Relaxed structures: P6/mmm YSi2(11-20) on Pm-3m Ni3Ge(100)

4 cells of YSi2(11-20) on 9 of Ni3Ge(100), with [0001] along [012]; the film is strained by +2.8% and −3.0% in the plane and +0.0% along its normal. The learned potential PET-MAD placed the film on the substrate, for up to three pairs of terminations. DFT then relaxed up to 6 Å on each side of the interface, with the rest of the substrate held and the rest of the film rigid, and the same atoms of each slab alone.

The interface (36 Ge, 108 Ni, 48 Si and 24 Y atoms), relaxed in r2SCAN+rVV10:
216
Lattice="3.5231 7.0462 0 -14.0924 3.5231 0 0 0 38.4" pbc="T T F"
Ni -5.285 1.761 7.045
Ni -1.762 1.761 7.045
Ni -12.331 5.284 7.045
Ni -8.808 5.284 7.045
Ni -5.285 5.284 7.045
Ni -1.762 5.284 7.045
Ni 1.762 5.284 7.045
Ni -8.808 8.807 7.045
Ni -5.285 8.807 7.045
Ge 0 0.001 7.055
Ge -10.569 3.524 7.055
Ge -7.046 3.524 7.055
Ge -3.523 3.524 7.055
Ge 0 3.524 7.055
Ge -10.569 7.047 7.055
Ge -7.046 7.047 7.055
Ge -3.523 7.047 7.055
Ge 0 7.047 7.055
Ni -7.048 1.762 8.762
Ni -3.524 1.762 8.762
Ni -0.001 1.762 8.762
Ni -12.332 3.525 8.763
Ni -8.808 3.525 8.763
Ni -5.285 3.525 8.763
Ni -1.762 3.525 8.763
Ni 1.761 3.525 8.763
Ni -10.571 5.286 8.762
Ni -7.048 5.286 8.762
Ni -3.524 5.286 8.762
Ni -0.001 5.286 8.762
Ni -8.808 7.048 8.763
Ni -5.285 7.048 8.763
Ni -1.762 7.048 8.763
Ni 1.761 7.048 8.763
Ni -10.571 8.809 8.762
Ni -7.048 8.809 8.762
Ge 0 0 10.541
Ni -5.287 1.762 10.521
Ni -1.764 1.762 10.521
Ge -10.57 3.523 10.541
Ge -7.047 3.523 10.541
Ge -3.523 3.523 10.541
Ge 0 3.523 10.541
Ni -12.333 5.285 10.521
Ni -8.81 5.285 10.521
Ni -5.287 5.285 10.521
Ni -1.763 5.285 10.521
Ni 1.76 5.285 10.521
Ge -10.57 7.046 10.541
Ge -7.047 7.046 10.541
Ge -3.523 7.046 10.541
Ge 0 7.046 10.541
Ni -8.81 8.808 10.521
Ni -5.287 8.808 10.521
Ni -7.046 1.762 12.277
Ni -3.523 1.762 12.277
Ni 0 1.762 12.277
Ni -12.331 3.523 12.277
Ni -8.808 3.523 12.277
Ni -5.285 3.523 12.277
Ni -1.762 3.523 12.277
Ni 1.762 3.523 12.277
Ni -10.569 5.285 12.277
Ni -7.046 5.285 12.277
Ni -3.523 5.285 12.277
Ni 0 5.285 12.277
Ni -8.808 7.046 12.277
Ni -5.285 7.046 12.277
Ni -1.762 7.046 12.277
Ni 1.762 7.046 12.277
Ni -10.569 8.808 12.277
Ni -7.046 8.808 12.277
Ge 0 0 14.038
Ni -5.285 1.762 14.038
Ni -1.762 1.762 14.038
Ge -10.569 3.523 14.038
Ge -7.046 3.523 14.038
Ge -3.523 3.523 14.038
Ge 0 3.523 14.038
Ni -12.331 5.285 14.038
Ni -8.808 5.285 14.038
Ni -5.285 5.285 14.038
Ni -1.762 5.285 14.038
Ni 1.762 5.285 14.038
Ge -10.569 7.046 14.038
Ge -7.046 7.046 14.038
Ge -3.523 7.046 14.038
Ge 0 7.046 14.038
Ni -8.808 8.808 14.038
Ni -5.285 8.808 14.038
Ni -0.007 1.745 15.793
Ni -7.052 1.77 15.809
Ni -3.531 1.773 15.771
Ni -12.348 3.502 15.839
Ni -8.796 3.516 15.812
Ni -5.29 3.545 15.789
Ni -1.771 3.538 15.804
Ni -10.583 5.272 15.81
Ni -7.039 5.282 15.819
Ni -3.521 5.307 15.81
Ni 0.008 5.3 15.778
Ni -12.313 7.044 15.787
Ni -8.827 7.035 15.794
Ni 1.771 7.043 15.792
Ni -5.272 7.051 15.827
Ni -1.772 7.066 15.788
Ni -10.572 8.795 15.801
Ni -7.055 8.795 15.824
Ge 0.017 3.524 17.42
Ni -1.809 1.736 17.54
Ni -5.299 1.834 17.52
Ge -10.555 3.476 17.519
Ge -3.529 3.539 17.507
Ni -8.831 5.29 17.538
Ge -7.048 7.026 17.528
Ge -0.006 7.08 17.493
Ge -7.013 3.561 17.627
Ni -12.362 5.299 17.557
Ni -5.243 5.256 17.606
Ni -1.698 5.348 17.55
Ni 1.746 5.285 17.557
Ge -3.482 7.017 17.646
Ge 3.491 6.999 17.618
Ni -8.875 8.717 17.59
Ni -5.258 8.806 17.585
Ge -10.65 7.039 17.675
Ni -1.561 3.523 19.132
Ni 0.003 1.66 19.264
Ni -6.978 1.806 19.292
Ni -12.271 3.426 19.293
Ni -3.388 5.117 19.346
Ni -10.676 5.209 19.277
Ni -7.058 5.337 19.304
Ni 1.527 7.074 19.312
Ni -1.616 7.196 19.255
Ni -7.007 8.691 19.324
Ni -3.738 2.14 19.388
Ni -8.816 3.644 19.397
Ni 1.312 3.704 19.427
Ni -8.875 6.868 19.42
Ni -5.232 6.946 19.384
Ni -10.707 8.793 19.471
Ni -0.747 5.35 20.575
Si -8.766 8.582 20.745
Si -5.166 8.934 20.738
Ni -1.937 1.821 20.835
Si -10.578 3.602 20.932
Y -5.597 3.686 20.913
Si 1.492 5.53 20.854
Si -6.849 6.795 21.011
Si -0.138 3.159 21.123
Si -2.574 3.97 21.147
Si -0.279 7.563 21.092
Y -11.097 6.679 21.426
Y -3.323 6.873 21.442
Y -13.672 3.792 21.567
Si -7.294 2.358 23.034
Si -5.535 5.837 23.09
Si -11.246 4.495 23.173
Si 2.354 5.704 23.244
Si -9.524 8.249 23.214
Si -1.589 8.31 23.228
Si 0.775 2.435 23.339
Si -3.465 4.619 23.291
Y -8.375 5.237 23.317
Y -6.634 8.732 23.319
Y -0.552 5.311 23.433
Y -2.214 1.791 23.496
Si -8.216 2.898 25.195
Si -6.484 6.412 25.22
Si -0.311 2.997 25.319
Y -13.257 3.513 25.288
Y -5.336 3.508 25.309
Si -10.29 4.038 25.281
Si -2.396 4.081 25.319
Si 1.425 6.449 25.287
Y -11.448 7.022 25.348
Y -3.571 7.051 25.25
Si -8.54 7.582 25.27
Si -0.639 7.602 25.292
Y -2.25 1.757 27.281
Si -7.226 2.332 27.285
Si 0.701 2.332 27.285
Si -11.363 4.699 27.287
Si -3.436 4.699 27.287
Y -8.416 5.28 27.281
Y -0.489 5.28 27.281
Si -5.465 5.855 27.285
Si 2.462 5.855 27.285
Si -9.601 8.222 27.287
Si -1.674 8.222 27.287
Y -6.654 8.803 27.281
Si -8.244 2.919 29.301
Si -0.317 2.919 29.301
Y -13.261 3.518 29.319
Y -5.334 3.518 29.319
Si -10.347 4.119 29.303
Si -2.42 4.119 29.303
Si -6.482 6.442 29.301
Si 1.445 6.442 29.301
Y -11.499 7.041 29.319
Y -3.572 7.041 29.319
Si -8.585 7.642 29.303
Si -0.658 7.642 29.303
Y -2.254 1.761 31.13
Y -8.42 5.284 31.13
Y -0.493 5.284 31.13
Y -6.658 8.807 31.13
Si -7.279 2.373 31.38
Si 0.648 2.373 31.38
Si -11.325 4.668 31.38
Si -3.397 4.668 31.38
Si -5.518 5.896 31.38
Si 2.409 5.896 31.38
Si -9.563 8.191 31.38
Si -1.636 8.191 31.38

The strained slab of P6/mmm YSi2(11-20) alone (48 Si and 24 Y atoms), relaxed in r2SCAN+rVV10:
72
Lattice="3.5231 7.0462 0 -14.0924 3.5231 0 0 0 24" pbc="T T F"
Si -8.254 2.909 6.921
Si -0.327 2.909 6.921
Si -10.361 4.119 6.921
Si -2.434 4.119 6.921
Si -6.492 6.432 6.921
Si 1.435 6.432 6.921
Si -8.599 7.642 6.921
Si -0.672 7.642 6.921
Y -13.27 3.513 7.152
Y -5.343 3.513 7.152
Y -11.508 7.036 7.152
Y -3.581 7.036 7.152
Y -2.26 1.751 9
Si -7.263 2.344 8.993
Si 0.664 2.344 8.993
Si -11.35 4.68 8.995
Si -3.423 4.68 8.995
Y -8.425 5.274 8.999
Y -0.498 5.274 8.999
Si -5.501 5.867 8.993
Si 2.426 5.868 8.993
Si -9.588 8.203 8.995
Si -1.662 8.203 8.995
Y -6.664 8.797 9
Si -8.287 2.944 11.01
Si -0.36 2.944 11.01
Y -13.268 3.51 11.017
Y -5.341 3.51 11.017
Si -10.32 4.078 11.008
Si -2.393 4.078 11.008
Si -6.526 6.467 11.01
Si 1.401 6.467 11.009
Y -11.506 7.033 11.017
Y -3.579 7.033 11.017
Si -8.559 7.601 11.008
Si -0.632 7.601 11.008
Y -2.259 1.75 12.993
Si -7.234 2.324 12.997
Si 0.693 2.324 12.997
Si -11.371 4.692 12.999
Si -3.444 4.692 12.999
Y -8.424 5.273 12.993
Y -0.497 5.273 12.993
Si -5.473 5.847 12.997
Si 2.454 5.847 12.997
Si -9.609 8.215 12.999
Si -1.682 8.215 12.999
Y -6.663 8.796 12.993
Si -8.252 2.911 15.014
Si -0.325 2.911 15.014
Y -13.269 3.511 15.031
Y -5.342 3.511 15.031
Si -10.355 4.111 15.016
Si -2.428 4.111 15.016
Si -6.49 6.434 15.014
Si 1.437 6.434 15.014
Y -11.508 7.034 15.031
Y -3.581 7.034 15.031
Si -8.593 7.635 15.016
Si -0.666 7.635 15.016
Y -2.263 1.753 16.843
Y -8.428 5.276 16.843
Y -0.501 5.276 16.843
Y -6.666 8.8 16.843
Si -7.288 2.365 17.093
Si 0.639 2.365 17.093
Si -11.333 4.661 17.092
Si -3.406 4.661 17.092
Si -5.526 5.888 17.093
Si 2.401 5.888 17.093
Si -9.571 8.184 17.092
Si -1.644 8.184 17.092
